Computed properties of LiSb3O4I2 (Amm2)

This crystal was modelled from LiSb3O4Cl2 (Amm2; itself a constructed crystal) by replacing Cl by I.

How was it computed?
r2SCAN: meta-GGA DFT (our DFT code), gave the structure
HSE06: hybrid DFT (VASP), at the r2SCAN geometry
PBEsol: plane-wave DFT (our DFT code), relaxed for itself

Computing times, on virtual CPUs of a shared AMD EPYC server
Method | k-points | One run
r2SCAN (our DFT code) | 5×6×6 | 94 s on 1 CPU
PBEsol (our DFT code) | 5×6×6 | 61 s on 1 CPU
r2SCAN+D4 (our DFT code) | 5×6×6 | 61 s on 1 CPU
DD-RSH-CAM (VASP) | 3×3×3 | not given
HSE06 (VASP) | 3×3×3 | not given
One run is the wall time to compute the 10-atom cell from scratch, at fixed geometry with those k-points, plus any analysis of its bands, orbitals and charges, which differs between methods. One run of DD-RSH-CAM (VASP) leaves out the run for its permittivity.

Spin-orbit coupling is left out of the properties listed below, though the crystal holds I and Sb. The formation energy's elemental references include the I2 molecule.

Where are the atoms?
data_LiSb3O4I2
_symmetry_space_group_name_H-M 'Amm2'
_symmetry_Int_Tables_number 38
_cell_length_a 5.427
_cell_length_b 5.447
_cell_length_c 13.202
_cell_angle_alpha 90
_cell_angle_beta 90
_cell_angle_gamma 90
loop_
_atom_site_label
_atom_site_fract_x
_atom_site_fract_y
_atom_site_fract_z
Li1 0 0 0.0103
O1 0.2572 0.2584 0.0657
I1 0 0 0.3034
I2 0.5 0 0.8179
Sb1 0 0 0.6464
Sb2 0.5 0 0.4844
Sb3 0.5 0 0.1449

Li has 2 I at 3.72 and 4 O at 2.11 Å.

What does the calculation predict?
Property | r2SCAN | HSE06 | PBEsol
Band gap (eV) | 1.71 | 2.10 | 1.47
Formation energy (eV/atom) | −1.292 | n/a | −1.290
Volume per atom (Å³) | 19.51 | n/a | 18.86
Mean static permittivity | n/a | n/a | 45.9
Bulk modulus (GPa) | n/a | n/a | 46
Harmonic-mean electron mass (m_e) | 0.409 | n/a | 0.331

In r2SCAN the gap is indirect; the valence edge is mainly I p; the conduction edge is mainly Sb p. AK13 in the program VASP disagrees on the harmonic-mean electron mass, giving 0.528 m_e.

What is known of its stability?
At 0 K, r2SCAN finds no imaginary vibration at the zone centre.